Relaxed structures from a DFT study of the aqueous cleavage of the Si-Cl bond of SiH3-Cl by acid hydrolysis with H3O⁺; 3 further explicit waters

They can include metastable forms and fragments. Learned potentials proposed many of the starting structures.

The reactants' complex (1 Cl, 12 H, 4 O and 1 Si atoms, charge +1, singlet), relaxed in B3LYP-D4 in a continuum of water:
18
pbc="F F F"
Si 1.631 -1.699 -1.071
Cl 1.654 -2.971 -2.771
O 1.509 -0.01 1.069
O -1.351 0.569 -1.954
O -0.52 1.431 0.323
O -2.471 1.234 1.987
H 0.3 -1.907 -0.477
H 2.742 -2.184 -0.232
H 1.843 -0.35 -1.621
H -2.443 1.922 2.673
H 2.323 0.505 1.197
H 1.37 -0.478 1.909
H -1.598 -0.37 -1.931
H -0.835 1.064 -0.58
H 0.269 0.877 0.643
H -1.283 1.34 1.001
H -2.473 0.394 2.474
H -0.667 0.631 -2.64

The products' complex (1 Cl, 12 H, 4 O and 1 Si atoms, charge +1, singlet), relaxed in B3LYP-D4 in a continuum of water:
18
pbc="F F F"
Si -1.898 1.522 1.853
Cl 0.553 2.402 -1.282
O 1.318 -1.924 -0.989
O -1.333 0.811 0.446
O 2.419 0.342 -0.429
O -1.128 -1.609 -0.136
H -0.761 1.951 2.7
H -2.691 0.473 2.529
H -2.742 2.692 1.519
H 2.018 -0.57 -0.672
H 1.764 -2.671 -0.551
H 1.356 -2.119 -1.942
H -0.738 1.349 -0.155
H -1.233 -0.59 0.107
H 3.268 0.439 -0.901
H 1.777 1.092 -0.758
H -0.189 -1.765 -0.492
H -1.76 -1.826 -0.847

An intermediate (1 Cl, 12 H, 4 O and 1 Si atoms, charge +1, singlet), relaxed in B3LYP-D4 in a continuum of water:
18
pbc="F F F"
Si 1.728 1.073 -1.613
Cl 3.136 2.682 -2.36
O 0.765 -1.351 1.6
O -1.522 -0.269 1.949
O 0.465 -0.441 -1.001
O -2.155 0.284 -0.463
H 0.867 1.119 -2.806
H 2.783 0.053 -1.491
H 1.325 1.828 -0.413
H 0.811 -2.311 1.746
H -0.484 -0.177 -0.933
H -2.874 -0.245 -0.848
H -0.607 -0.74 1.871
H -2.156 -0.885 2.36
H 1.482 -0.967 2.134
H 0.682 -0.821 -0.115
H -1.848 -0.046 0.995
H -2.399 1.214 -0.612
